Relaxed point defects in NO2 (P21/c)

Each is one defect in a periodic cell, named by the atoms that it adds and removes. Nearby atoms may have rearranged, and its site needn't be the most stable one. Unless it was free, the lattice is the bulk crystal's, which may come from another functional.

One interstitial N atom (N25O48, charge +2, atomic moments summing to 0.8 μB), loosely relaxed in r2SCAN+rVV10:
73
Lattice="8.5877 0 5.4523 8.8848 0 -5.5211 -5.8242 9.1563 0.0229" pbc="T T T"
O 4.092 5.469 -4.671
O 6.439 7.866 -3.575
O 5.863 3.404 -3.448
O 2.872 7.829 -3.3
O 8.558 3.439 -3.175
N 0.573 6.908 -2.87
N 6.684 6.916 -2.852
N 6.258 2.47 -2.813
N 8.045 2.481 -2.656
N 2.357 6.902 -2.725
O 11.691 1.433 -2.475
N 8.466 6.818 -2.53
O 6.012 6.048 -2.389
O 5.756 1.513 -2.298
O 0.055 5.99 -2.303
O 8.481 1.512 -2.096
O 2.775 5.988 -2.078
O 8.722 5.895 -1.826
O 2.723 1.166 -1.736
O 4.655 8.205 -1.001
O 10.303 3.415 -0.766
O 4.498 3.575 -0.774
O -0.905 8.255 -0.793
O 10.211 8.244 -0.62
O 13.039 3.721 -0.53
O -3.262 7.532 -0.543
O 7.385 8.384 -0.535
O 1.754 8.45 -0.498
O 7.205 3.649 -0.426
O 1.39 3.759 -0.433
N 4.929 9.097 -0.26
N 4.862 4.55 -0.182
N 5.23 0.014 -0.1
N 10.602 4.342 -0.077
N -0.956 4.606 -0.119
N 12.58 0.08 0.008
N 16.141 0.1 -0.045
N 6.647 4.602 0.045
N 6.996 0.127 0.109
N 12.396 4.52 0.082
N 0.831 4.691 0.078
N 0.746 0.581 0.254
O 10.169 0.781 0.327
O 4.301 5.5 0.291
O -1.528 5.549 0.361
N -3.897 7.532 0.369
O 4.598 0.842 0.499
O 15.493 0.947 0.467
O 10.028 5.202 0.519
O 7.015 5.578 0.633
O 12.869 1 0.716
O 1.193 5.655 0.684
O 7.301 1.01 0.853
O 0.912 1.473 0.923
O 3.055 3.318 1.921
O 3.016 7.847 1.894
O 8.757 7.832 1.933
O 5.719 7.605 1.999
O 8.839 3.059 2.09
O 5.762 3.136 2.223
O 11.531 2.903 2.359
O 0.172 7.69 2.436
N 5.155 6.682 2.513
N 3.367 6.897 2.533
N 3.398 2.36 2.556
N 9.177 2.171 2.81
N 5.173 2.266 2.79
N 10.967 2.059 2.988
O 5.513 5.694 3.092
O 2.799 6.085 3.217
O 8.583 1.324 3.436
O 5.49 1.332 3.472
O 7.27 3.623 4.752

One interstitial N atom (N25O48, charge -2, atomic moments summing to 0.7 μB), loosely relaxed in r2SCAN+rVV10:
73
Lattice="8.5877 0 5.4523 8.8848 0 -5.5211 -5.8242 9.1563 0.0229" pbc="T T T"
O 7.28 0.805 -4.821
O 4.282 5.314 -4.506
O 6.069 3.206 -3.513
O 8.745 3.119 -3.205
O 2.971 7.705 -3.21
O 6.207 8.101 -3.133
N 6.435 2.295 -2.822
N 0.639 6.854 -2.789
N 8.166 2.241 -2.613
N 2.414 6.823 -2.617
N 8.284 6.865 -2.641
N 6.566 7.059 -2.646
O 2.722 1.284 -2.155
O 5.862 1.408 -2.243
O 11.714 1.559 -2.183
O 0.089 5.959 -2.201
O 5.97 6.113 -2.184
O 8.657 5.893 -2.038
O 8.534 1.343 -1.901
O 2.791 5.919 -1.921
O 10.327 3.769 -0.855
O 10.41 8.483 -0.907
O 4.549 3.599 -0.818
O -1.322 8.264 -0.805
O 4.546 8.234 -0.726
O 1.409 3.602 -0.515
O 7.236 3.628 -0.5
O 13.002 3.65 -0.518
O 1.345 8.194 -0.452
O 7.269 8.299 -0.362
N 4.94 4.522 -0.154
N 10.77 4.645 -0.155
N 4.92 0.001 -0.134
N 10.752 0.024 -0.116
N 16.596 0.181 -0.137
N -0.9 4.434 -0.072
N 0.959 0.751 0.007
N 6.692 4.553 0.046
N 12.521 0.068 0.123
N 0.85 4.491 0.083
N 12.457 4.515 0.137
N -3.519 7.252 0.128
N 0.816 9.121 0.11
O 4.371 0.911 0.446
O 10.192 0.96 0.391
O 4.387 5.438 0.396
O 10.25 5.57 0.422
O -1.457 5.312 0.531
O 7.06 0.892 0.728
O 7.091 5.477 0.7
O 12.87 1.015 0.769
O 1.24 5.399 0.769
O 1.19 0.951 1.133
O 3.035 3.241 1.924
O 8.872 3.346 1.871
O 3.068 7.779 1.89
O 8.837 7.763 1.987
O 5.733 7.641 2.096
O 5.74 3.128 2.197
O 11.529 3.215 2.242
O -0.02 7.751 2.303
N 9.197 2.364 2.49
N 3.448 6.852 2.561
N 10.948 2.266 2.707
N 3.403 2.379 2.676
N 5.157 6.747 2.677
N 5.162 2.288 2.836
O 8.6 1.443 2.973
O 2.869 5.962 3.138
O 5.552 5.818 3.343
O 5.519 1.403 3.562
O 7.313 3.539 4.669
O 4.299 7.808 4.889

One interstitial O atom (N24O49, charge +2), loosely relaxed in r2SCAN+rVV10:
73
Lattice="8.5877 0 5.4523 8.8848 0 -5.5211 -5.8242 9.1563 0.0229" pbc="T T T"
O 4.457 5.538 -4.668
O 5.742 7.94 -3.745
O 2.781 7.75 -3.488
O 6.179 3.446 -3.386
O 8.882 3.194 -3.16
N 0.386 6.922 -2.952
O 4.796 8.258 -3.045
N 6.502 2.407 -2.879
N 6.265 6.283 -2.795
N 2.287 6.885 -2.803
N 8.285 2.255 -2.703
N 9.112 6.645 -2.645
O 5.903 1.456 -2.466
O 11.727 1.428 -2.354
O -0.068 6.055 -2.286
O 8.617 1.247 -2.15
O 2.758 1.309 -2.055
O 2.706 6.051 -2.066
O 5.386 6.194 -2.08
O 9.022 5.724 -1.986
O -1.401 8.267 -0.854
O 10.243 8.307 -0.866
O 10.581 3.573 -0.751
O 4.666 3.491 -0.677
O -1.109 3.707 -0.715
O 7.026 8.165 -0.734
O 7.391 3.798 -0.56
O 1.311 8.327 -0.648
O 1.637 3.796 -0.502
O 4.305 8.125 -0.504
O 13.284 3.705 -0.428
N 16.45 0.111 -0.273
N 4.811 0.029 -0.212
N 6.615 0.097 -0.108
N 0.762 0.2 -0.093
N 10.93 4.514 -0.099
N 6.594 9.087 -0.085
N 4.995 4.424 -0.005
N -0.716 4.599 -0.029
N 4.797 9.105 -0.021
N 1.071 4.625 0.144
N 6.786 4.592 0.112
N 12.708 4.592 0.124
O 15.894 0.999 0.303
O 4.268 0.888 0.428
O 10.349 5.445 0.398
O 12.916 0.826 0.505
O 10.186 0.933 0.477
O 7.017 1.027 0.53
O 1.136 1.163 0.51
O 4.422 5.31 0.561
O -1.235 5.506 0.568
O 7.13 5.513 0.801
O 1.453 5.503 0.878
O 8.63 7.793 1.778
O 8.935 3.387 1.906
O 3.082 7.832 1.986
O 3.089 3.336 2.081
O 11.641 3.166 2.24
O 5.787 7.689 2.209
O 5.815 3.116 2.318
O 0.271 7.599 2.264
N 9.247 2.422 2.544
N 3.427 2.344 2.657
N 3.466 6.932 2.681
N 5.22 2.186 2.78
N 11.031 2.272 2.761
N 5.233 6.836 2.838
O 8.632 1.531 3.059
O 5.547 1.158 3.304
O 2.881 6.076 3.3
O 5.574 5.943 3.554
O 4.065 8.413 4.873

One interstitial O atom (N24O49, charge +4, atomic moments summing to 1.6 μB), loosely relaxed in r2SCAN+rVV10:
73
Lattice="8.5877 0 5.4523 8.8848 0 -5.5211 -5.8242 9.1563 0.0229" pbc="T T T"
O 4.248 5.53 -4.687
O 6.14 3.234 -3.512
O 2.83 7.855 -3.457
O 8.861 2.979 -3.387
O 6.218 7.913 -3.25
N 6.474 2.316 -2.82
N 0.612 6.851 -2.827
N 6.544 6.874 -2.764
N 2.407 6.954 -2.78
N 8.271 2.186 -2.694
N 8.368 6.691 -2.7
O 5.987 5.919 -2.307
O 5.903 1.453 -2.219
O 11.947 1.516 -2.2
O 0.172 5.918 -2.22
O 8.705 5.684 -2.145
O 2.9 6.11 -2.095
O 8.63 1.308 -1.961
O 2.797 1.413 -1.824
O 4.584 3.535 -0.853
O 10.381 3.463 -0.79
O 4.727 8.128 -0.836
O -1.202 8.225 -0.79
O 10.005 7.941 -0.696
O 7.411 3.688 -0.476
O 1.525 8.28 -0.528
O 1.543 3.736 -0.41
O 13.167 3.678 -0.422
O 7.529 8.547 -0.405
N 4.812 4.498 -0.211
N 9.613 8.882 -0.159
N 10.646 4.421 -0.141
N -0.936 4.506 -0.117
O -3.623 7.855 -0.136
N -0.815 9.117 -0.092
N 4.952 9.06 -0.138
N 6.9 4.614 0.048
N 6.83 0.014 0.05
N 12.588 0.161 0.147
N 0.957 4.642 0.111
N 12.59 4.567 0.114
N 1.012 1.075 0.321
O 4.303 5.418 0.326
O 15.545 0.739 0.362
O 10.19 0.752 0.424
O 10.07 5.319 0.391
O -1.514 5.413 0.39
O 4.462 0.833 0.505
O 7.182 0.926 0.733
O 1.253 5.611 0.734
O 7.146 5.585 0.678
O 12.823 1.07 0.881
O 1.899 1.034 0.992
O 3 7.714 1.814
O 8.833 3.126 1.882
O 3.155 3.269 1.975
O 8.691 7.723 1.972
O 5.881 3.207 2.122
O 5.736 7.598 2.161
O 11.535 3.199 2.333
O 0.052 7.619 2.321
N 3.302 6.821 2.543
N 9.198 2.238 2.59
N 5.36 2.329 2.747
N 3.576 2.391 2.68
N 5.19 6.698 2.723
N 11.009 2.283 2.892
O 8.684 1.322 3.163
O 2.725 5.993 3.188
O 5.759 1.415 3.405
O 5.515 5.759 3.384
O 7.379 3.534 4.702
O 3.963 8.283 4.777

One interstitial O atom (N24O49, charge -2), loosely relaxed in r2SCAN+rVV10:
73
Lattice="8.5877 0 5.4523 8.8848 0 -5.5211 -5.8242 9.1563 0.0229" pbc="T T T"
O 7.698 0.714 -4.824
O 6.163 3.152 -3.619
O 8.87 3.173 -3.286
O 5.385 7.767 -3.339
N 6.549 2.307 -2.863
N 0.433 6.901 -2.925
O 2.78 7.778 -2.877
N 8.701 6.794 -2.773
N 8.327 2.319 -2.644
N 2.163 6.816 -2.509
N 5.784 6.923 -2.53
O 5.186 5.832 -2.426
O 11.752 1.495 -2.254
O 6.011 1.446 -2.221
O 3.013 1.407 -2.069
O 2.459 5.782 -1.976
O 8.705 1.473 -1.883
O 8.977 6.244 -1.682
O 4.532 3.55 -0.791
O 10.335 3.667 -0.789
O 7.223 3.884 -0.677
O 13.052 3.813 -0.625
O 10.702 8.1 -0.647
O -4.07 8.438 -0.551
O 1.456 3.513 -0.47
O -1.093 7.95 -0.464
O 4.644 8.219 -0.495
N -0.958 4.2 -0.425
O 1.552 8.335 -0.366
O 7.395 8.381 -0.433
N 4.853 4.561 -0.229
N 6.598 4.776 -0.165
O -1.65 5.14 -0.199
N 0.801 4.469 -0.133
N 10.722 4.583 -0.115
N 12.484 4.761 -0.132
N 10.883 0.063 -0.011
N 11.051 9.023 0.029
N 1.173 0.057 0.135
N 12.677 0.141 0.081
N 6.761 0.004 0.232
N -0.794 8.92 0.173
O 4.235 5.421 0.342
O 1.082 5.525 0.349
O 10.35 1.041 0.446
O 6.904 5.77 0.431
O 12.851 5.771 0.404
O 10.178 5.404 0.567
O 4.4 0.638 0.688
O 13.047 1.125 0.668
O 1.507 0.988 0.814
O 7.085 0.992 0.836
O 3.062 3.244 1.933
O -0.948 6.237 1.932
O 3.121 8.012 1.895
O 8.915 3.174 1.979
O 8.71 7.942 2.008
O 5.769 3.128 2.188
O 11.638 3.273 2.194
O 5.784 7.778 2.307
N 3.395 6.994 2.462
O 0.321 7.933 2.462
N 9.379 2.259 2.603
N 3.43 2.351 2.645
N 11.154 2.322 2.747
N 5.153 6.827 2.687
N 5.207 2.269 2.813
O 8.385 5.954 2.917
O 2.772 6.059 2.879
O 8.908 1.296 3.145
O 5.447 5.776 3.181
O 5.566 1.379 3.525
O 7.427 3.075 4.641

One interstitial O atom (N24O49, charge -4, atomic moments summing to 1.5 μB), loosely relaxed in r2SCAN+rVV10:
73
Lattice="8.5877 0 5.4523 8.8848 0 -5.5211 -5.8242 9.1563 0.0229" pbc="T T T"
O 7.712 0.818 -4.859
O 6.188 3.081 -3.637
O 8.855 3.095 -3.291
O 5.475 7.732 -3.323
N 6.576 2.252 -2.85
N 0.482 6.908 -2.922
O 2.808 7.784 -2.895
N 8.689 6.829 -2.783
N 8.285 2.249 -2.645
N 2.182 6.828 -2.51
N 5.865 6.911 -2.471
O 5.254 5.811 -2.376
O 11.716 1.589 -2.255
O 6.012 1.399 -2.198
O 2.964 1.372 -2.069
O 2.48 5.803 -1.951
O 8.665 1.423 -1.847
O 8.928 6.294 -1.676
O 4.488 3.586 -0.787
O 10.331 3.751 -0.788
O 7.177 3.778 -0.645
O 13.033 3.755 -0.601
O 10.649 8.135 -0.607
O 1.437 3.372 -0.496
N -0.929 4.169 -0.464
O -1.166 8.023 -0.501
O 4.596 8.317 -0.511
O -4.153 8.368 -0.514
O 7.32 8.371 -0.395
O 1.488 8.246 -0.341
N 0.816 4.353 -0.156
N 4.87 4.577 -0.223
O -1.591 5.129 -0.216
N 6.603 4.708 -0.135
N 10.776 4.65 -0.122
N 12.508 4.735 -0.113
N 10.87 0.152 -0.022
N 11.043 9.083 0.022
N 1.117 0.036 0.144
N 12.622 0.159 0.098
N -0.819 8.989 0.118
N 0.922 9.132 0.242
O 1.145 5.394 0.343
O 10.359 1.155 0.421
O 4.306 5.472 0.351
O 12.929 5.736 0.407
O 6.973 5.683 0.46
O 4.421 0.757 0.599
O 10.264 5.509 0.55
O 13.028 1.132 0.686
O 1.503 0.939 0.842
O 7.12 0.957 0.799
O 3.052 3.323 1.901
O -0.864 6.228 1.871
O 3.164 7.997 1.89
O 8.918 3.141 1.989
O 8.76 7.937 1.978
O 5.712 3.179 2.152
O 11.578 3.251 2.194
O 5.785 7.758 2.257
N 3.477 7.001 2.504
O 0.235 8.007 2.477
N 9.407 2.209 2.603
N 3.42 2.435 2.636
N 11.077 2.29 2.745
N 5.133 6.823 2.687
N 5.122 2.336 2.794
O 8.422 5.978 2.954
O 2.837 6.075 2.962
O 8.919 1.232 3.137
O 5.452 5.787 3.231
O 5.485 1.448 3.524
O 7.41 3.065 4.57

One interstitial O atom (N24O49, charge +1, atomic moments summing to 2.5 μB), loosely relaxed in r2SCAN+rVV10:
73
Lattice="8.5877 0 5.4523 8.8848 0 -5.5211 -5.8242 9.1563 0.0229" pbc="T T T"
O 4.384 5.588 -4.653
O 6.186 8.179 -3.802
O 6.165 3.372 -3.436
O 2.789 7.781 -3.344
O 8.87 3.217 -3.184
O 5.232 8.639 -3.201
N 6.331 6.046 -3.068
N 6.523 2.374 -2.868
N 0.503 6.892 -2.873
N 8.308 2.278 -2.693
N 2.282 6.887 -2.725
N 8.518 6.663 -2.641
O 5.944 1.434 -2.405
O -0.017 6.008 -2.257
O 11.764 1.665 -2.196
O 8.662 1.293 -2.113
O 5.718 5.952 -2.133
O 2.812 1.265 -2.045
O 2.715 5.996 -2.045
O 8.868 5.861 -1.84
O 10.211 8.279 -0.854
O -1.322 8.312 -0.813
O 4.636 3.573 -0.718
O 10.494 3.636 -0.722
O 4.363 8.095 -0.699
O 7.089 8.14 -0.694
O 1.388 8.316 -0.554
O 1.664 3.705 -0.523
O 7.348 3.722 -0.473
O 13.214 3.755 -0.415
N 4.911 0.078 -0.19
N 16.393 0.071 -0.238
N -0.712 4.466 -0.194
N 10.844 4.572 -0.066
N 4.813 9.044 -0.119
N 6.608 9.044 -0.061
N 6.696 0.089 -0.023
N 0.693 0.179 -0.036
N 4.979 4.49 -0.028
N 1.059 4.569 0.043
N 12.632 4.646 0.132
N 6.777 4.576 0.154
O 15.833 0.958 0.338
O -1.292 5.384 0.319
O 10.156 0.837 0.408
O 4.383 0.986 0.398
O 4.415 5.392 0.523
O 10.286 5.482 0.478
O 12.874 0.783 0.572
O 7.093 1.01 0.629
O 1.056 1.157 0.557
O 1.377 5.495 0.736
O 7.134 5.489 0.842
O 8.972 3.29 1.9
O 2.938 7.827 1.933
O 8.706 7.778 1.874
O 3.162 3.464 2.075
O 11.672 3.109 2.223
O 0.056 7.566 2.243
O 5.648 7.718 2.228
O 5.872 3.155 2.284
N 9.299 2.326 2.532
N 3.297 6.935 2.649
N 3.484 2.506 2.719
N 11.074 2.213 2.754
N 5.256 2.269 2.805
N 5.089 6.856 2.843
O 8.705 1.419 3.043
O 2.722 6.08 3.268
O 5.555 1.257 3.372
O 5.433 5.96 3.555
O 7.534 3.513 4.62
O 4.029 8.403 4.943

One interstitial O atom (N24O49, charge -1, atomic moments summing to 0.8 μB), loosely relaxed in r2SCAN+rVV10:
73
Lattice="8.5877 0 5.4523 8.8848 0 -5.5211 -5.8242 9.1563 0.0229" pbc="T T T"
O 7.587 0.781 -4.88
O 6.143 3.205 -3.606
O 7.81 6.431 -3.571
O 8.85 3.226 -3.271
O 5.549 7.896 -3.288
O 2.825 7.714 -3.039
N 6.533 2.336 -2.88
N 0.453 6.912 -2.894
N 8.702 6.832 -2.765
N 8.313 2.343 -2.665
N 2.208 6.785 -2.6
N 5.85 6.943 -2.611
O 5.27 5.9 -2.376
O 5.995 1.455 -2.266
O 11.77 1.474 -2.249
O 2.961 1.375 -2.003
O 2.502 5.794 -1.993
O 8.693 1.463 -1.946
O 8.912 6.209 -1.701
O 10.342 3.657 -0.806
O 4.567 3.497 -0.738
O 10.606 8.133 -0.656
O 7.266 3.833 -0.565
O 13.064 3.815 -0.625
O -1.124 8.007 -0.609
O 4.599 8.245 -0.607
O 1.477 3.577 -0.479
O 1.542 8.322 -0.472
O 7.341 8.348 -0.483
O -4.165 8.422 -0.458
N -0.95 4.244 -0.393
N 10.843 0.053 -0.056
N 0.811 4.508 -0.099
N 4.876 4.495 -0.15
N 10.709 4.578 -0.134
N 12.498 4.729 -0.084
O -1.636 5.178 -0.13
N 6.651 4.715 -0.035
N 10.939 9.077 -0.003
N 1.068 0.101 0.146
N 12.635 0.1 0.059
N -0.806 8.936 0.077
N 0.948 9.149 0.162
O 4.257 5.378 0.378
O 1.08 5.549 0.426
O 10.315 1.006 0.453
O 10.166 5.405 0.538
O 12.873 5.713 0.489
O 6.951 5.699 0.579
O 4.403 0.617 0.659
O 13.017 1.048 0.691
O 1.411 1.029 0.825
O 7.108 0.96 0.765
O 3.148 7.987 1.84
O 3.092 3.223 1.943
O 8.921 3.17 1.967
O 8.746 7.916 1.974
O 5.804 3.091 2.198
O 11.647 3.21 2.223
O 5.803 7.78 2.306
O 0.484 7.861 2.443
N 3.411 7.001 2.461
N 9.345 2.245 2.601
N 3.456 2.325 2.648
N 5.173 6.841 2.719
N 5.239 2.228 2.814
N 11.134 2.283 2.788
O 2.792 6.083 2.919
O 8.431 5.968 2.979
O 8.849 1.298 3.14
O 5.474 5.807 3.245
O 5.594 1.329 3.517
O 7.43 3.135 4.635

One interstitial O atom (N24O49, charge +3, atomic moments summing to 2.5 μB), loosely relaxed in r2SCAN+rVV10:
73
Lattice="8.5877 0 5.4523 8.8848 0 -5.5211 -5.8242 9.1563 0.0229" pbc="T T T"
O 4.129 5.463 -4.621
O 6.14 3.241 -3.517
O 8.85 2.867 -3.446
O 2.841 7.794 -3.381
O 6.182 7.924 -3.353
N 6.455 2.315 -2.829
N 8.273 6.694 -2.754
N 0.6 6.8 -2.82
N 6.497 6.894 -2.828
N 8.247 2.113 -2.718
N 2.396 6.889 -2.729
O 5.9 5.978 -2.332
O 5.877 1.469 -2.211
O 11.988 1.531 -2.185
O 8.607 5.674 -2.217
O 0.141 5.859 -2.243
O 8.596 1.246 -1.967
O 2.861 6.035 -2.037
O 2.745 1.442 -1.766
O 10.295 3.484 -0.862
O 4.731 8.164 -0.858
O 4.577 3.544 -0.818
O 9.95 7.832 -0.728
O -1.17 8.186 -0.742
O 7.415 3.703 -0.499
O 1.552 8.254 -0.511
O 1.611 3.742 -0.365
O 13.038 3.673 -0.437
O 7.53 8.544 -0.409
N 10.589 4.418 -0.181
N 4.835 4.52 -0.206
O -3.888 7.728 -0.184
N 9.627 8.795 -0.18
N -0.822 4.491 -0.089
N -0.771 9.087 -0.063
N 4.96 9.084 -0.149
N 6.909 4.642 0.013
N 12.45 4.545 0.123
N 0.974 4.65 0.131
N 1.015 9.137 0.091
N 12.611 0.17 0.159
N 1.215 1.382 0.235
O 15.638 0.639 0.344
O 4.339 5.455 0.319
O 10.211 0.782 0.412
O 9.98 5.294 0.369
O -1.409 5.404 0.405
O 4.517 0.827 0.516
O 7.183 5.624 0.614
O 7.209 0.897 0.742
O 1.304 5.637 0.714
O 12.854 1.069 0.903
O 2.044 1.215 0.943
O 8.847 3.122 1.862
O 3.051 7.749 1.864
O 3.21 3.305 2.028
O 8.707 7.693 1.985
O 5.755 7.64 2.129
O 5.925 3.225 2.162
O 11.536 3.157 2.306
O -0.024 7.626 2.292
N 9.188 2.239 2.589
N 3.402 6.852 2.575
N 3.632 2.42 2.725
N 5.208 6.739 2.704
N 5.403 2.359 2.8
N 10.97 2.289 2.904
O 8.656 1.332 3.157
O 2.832 6.028 3.242
O 5.579 5.804 3.356
O 5.79 1.448 3.469
O 7.468 3.506 4.754
O 3.728 8.333 4.851

N in place of one O atom (N25O47, charge +1), loosely relaxed in r2SCAN+rVV10:
72
Lattice="8.5877 0 5.4523 8.8848 0 -5.5211 -5.8242 9.1563 0.0229" pbc="T T T"
O 7.491 0.889 -4.936
O 4.204 5.619 -4.79
O 5.759 3.547 -3.637
O 6.126 7.881 -3.514
N 8.609 3.064 -3.218
O 3 7.728 -3.182
N 5.832 2.59 -3.03
N 6.481 6.923 -2.89
N 0.642 6.943 -2.796
N 2.426 6.818 -2.654
N 8.26 6.824 -2.684
N 8.744 2.135 -2.579
O 5.83 1.587 -2.494
O 5.897 6.002 -2.376
O 0.062 6.012 -2.312
O 11.759 1.445 -2.238
O 2.86 1.338 -2.04
O 2.775 5.843 -2.049
O 8.594 5.867 -2.046
O 8.839 1.161 -1.902
O 4.47 3.671 -0.976
O 10.288 3.689 -0.842
O 10.396 8.27 -0.764
O 7.152 3.599 -0.699
O 4.655 8.115 -0.724
O -1.225 8.159 -0.692
O 1.478 3.705 -0.524
O 12.987 3.747 -0.489
O 7.364 8.237 -0.454
O -4.359 8.303 -0.469
O 1.505 8.247 -0.415
N 4.877 4.522 -0.224
N 10.645 4.624 -0.188
N 16.619 0.006 -0.097
N -0.86 4.515 -0.124
N 6.656 4.487 -0.052
N -0.85 9.101 -0.051
N 5.011 9.05 -0.069
N 12.416 4.686 0.007
N 0.94 0.037 0.115
N 0.922 4.595 0.054
N 6.788 9.131 0.098
N 0.947 9.145 0.155
O 4.425 0.88 0.443
O 4.344 5.373 0.42
O 10.093 5.522 0.378
O 10.283 0.795 0.471
O -1.44 5.367 0.499
O 12.977 0.915 0.731
O 7.079 5.332 0.675
O 1.277 5.508 0.74
O 1.334 0.941 0.795
O 7.14 0.911 0.803
O 8.884 3.188 1.889
O 3.033 3.202 1.956
O 3.096 7.829 1.964
O 11.591 3.112 2.116
O 8.878 7.943 2.091
O 5.752 3.134 2.2
O 5.808 7.637 2.261
O -0.044 7.731 2.31
N 9.25 2.289 2.584
N 3.428 6.894 2.635
N 11.031 2.236 2.732
N 3.424 2.314 2.662
N 5.205 2.269 2.826
N 5.21 6.77 2.837
O 8.725 1.408 3.197
O 2.832 6.016 3.195
O 5.584 1.387 3.543
O 5.541 5.846 3.524
O 7.354 3.603 4.644

N in place of one O atom (N25O47, charge -1), loosely relaxed in r2SCAN+rVV10:
72
Lattice="8.5877 0 5.4523 8.8848 0 -5.5211 -5.8242 9.1563 0.0229" pbc="T T T"
O 4.387 5.495 -4.694
O 6.101 7.785 -3.55
O 5.75 3.034 -3.522
O 2.99 7.72 -3.252
N 8.888 3.234 -3.227
O 2.938 3.196 -3.074
N 0.641 6.905 -2.876
N 6.477 6.883 -2.857
N 6.195 2.142 -2.779
N 2.421 6.848 -2.656
N 8.262 6.86 -2.665
N 8.845 2.274 -2.622
O 11.778 1.419 -2.362
O 5.389 1.294 -2.324
O 0.077 6.027 -2.281
O 5.93 5.993 -2.27
O 8.846 1.27 -1.985
O 8.641 5.971 -1.957
O 2.781 5.952 -1.946
O 2.668 1.376 -1.841
O 4.558 8.165 -0.762
O 10.38 8.226 -0.783
O 4.559 3.628 -0.686
O 10.458 3.575 -0.732
O -1.284 8.164 -0.75
O 13.166 3.732 -0.565
O 1.422 8.378 -0.625
O 7.277 3.728 -0.489
O 1.436 3.765 -0.474
O 7.273 8.282 -0.537
O -4.393 8.238 -0.45
N 16.599 0.005 -0.163
N 6.674 0.119 -0.087
N -0.918 4.539 -0.066
N 10.829 4.506 -0.073
N 4.947 4.57 -0.06
N -0.901 9.121 -0.139
N 4.937 9.088 -0.093
N 12.538 0.045 -0.019
N 0.897 0.007 0.082
N 6.734 4.631 0.075
N 12.615 4.584 0.07
N 0.859 4.657 0.082
O 4.371 0.844 0.442
O 16.081 0.932 0.39
O 10.204 0.807 0.488
O -1.502 5.401 0.53
O 10.263 5.403 0.489
O 4.4 5.49 0.492
O 12.899 1.011 0.587
O 7.047 1.056 0.562
O 1.31 0.927 0.732
O 1.216 5.61 0.717
O 7.107 5.576 0.718
O 8.803 3.249 1.882
O 8.872 7.8 1.868
O 3.099 3.258 1.953
O 3.017 7.805 1.956
O 5.801 3.153 2.271
O -0.075 7.741 2.252
O 5.727 7.775 2.269
N 9.162 2.308 2.542
N 3.464 2.32 2.605
N 3.398 6.897 2.638
N 5.238 2.24 2.806
N 5.181 6.866 2.83
N 10.94 2.296 2.913
O 8.561 1.414 3.083
O 2.851 5.992 3.21
O 5.591 1.3 3.458
O 5.557 5.944 3.5
O 7.33 3.613 4.708

O in place of one N atom (N23O49, charge +1), loosely relaxed in r2SCAN+rVV10:
72
Lattice="8.5877 0 5.4523 8.8848 0 -5.5211 -5.8242 9.1563 0.0229" pbc="T T T"
O 4.314 5.534 -4.758
O 6.089 7.817 -3.575
O 6.099 3.292 -3.48
O 2.924 7.779 -3.35
O 8.825 3.162 -3.23
N 0.619 6.905 -2.884
N 6.427 6.887 -2.902
N 6.459 2.368 -2.806
N 8.206 6.813 -2.694
N 2.403 6.886 -2.731
N 8.259 2.288 -2.633
O 11.742 1.424 -2.335
O 5.899 1.462 -2.253
O 0.077 6.032 -2.276
O 5.865 5.999 -2.329
O 8.621 1.364 -1.96
O 8.57 5.899 -2.007
O 2.806 6.003 -2.036
O 2.802 1.311 -1.93
O 10.21 8.125 -0.878
O 10.391 3.583 -0.797
O 4.558 3.65 -0.801
O -1.191 8.225 -0.801
O 4.618 8.215 -0.827
O 7.349 8.323 -0.553
O 1.469 3.737 -0.454
O 7.27 3.71 -0.463
O 13.108 3.69 -0.507
O 1.518 8.287 -0.491
O -4.111 8.327 -0.394
N 10.168 9.071 -0.229
N 10.756 4.518 -0.146
N -0.882 4.551 -0.069
N 4.923 4.571 -0.127
N -0.826 9.125 -0.098
N 4.958 9.125 -0.135
N 12.586 0.038 0.017
N 12.542 4.594 0.044
O 0.947 0.029 0.114
N 6.78 0.006 0.086
N 0.906 4.635 0.108
N 6.706 4.619 0.083
O 15.71 0.849 0.347
O 10.25 0.852 0.44
O 10.186 5.427 0.401
O 4.363 5.474 0.432
O 4.446 0.858 0.464
O -1.452 5.464 0.461
O 12.976 0.951 0.696
O 7.075 5.547 0.746
O 7.149 0.9 0.795
O 1.432 0.97 0.812
O 1.26 5.569 0.768
O 3.047 3.25 1.948
O 8.812 7.794 1.859
O 8.804 3.156 2.028
O 3.07 7.837 1.963
O 11.53 3.105 2.236
O 5.753 3.164 2.25
O 5.786 7.709 2.21
O -0.098 7.728 2.3
N 3.409 2.328 2.621
N 3.443 6.916 2.638
N 9.206 2.259 2.707
N 11.001 2.216 2.84
N 5.183 2.275 2.811
N 5.23 6.821 2.792
O 2.862 6.056 3.247
O 8.666 1.372 3.319
O 5.552 1.35 3.489
O 5.587 5.901 3.47
O 7.338 3.594 4.757
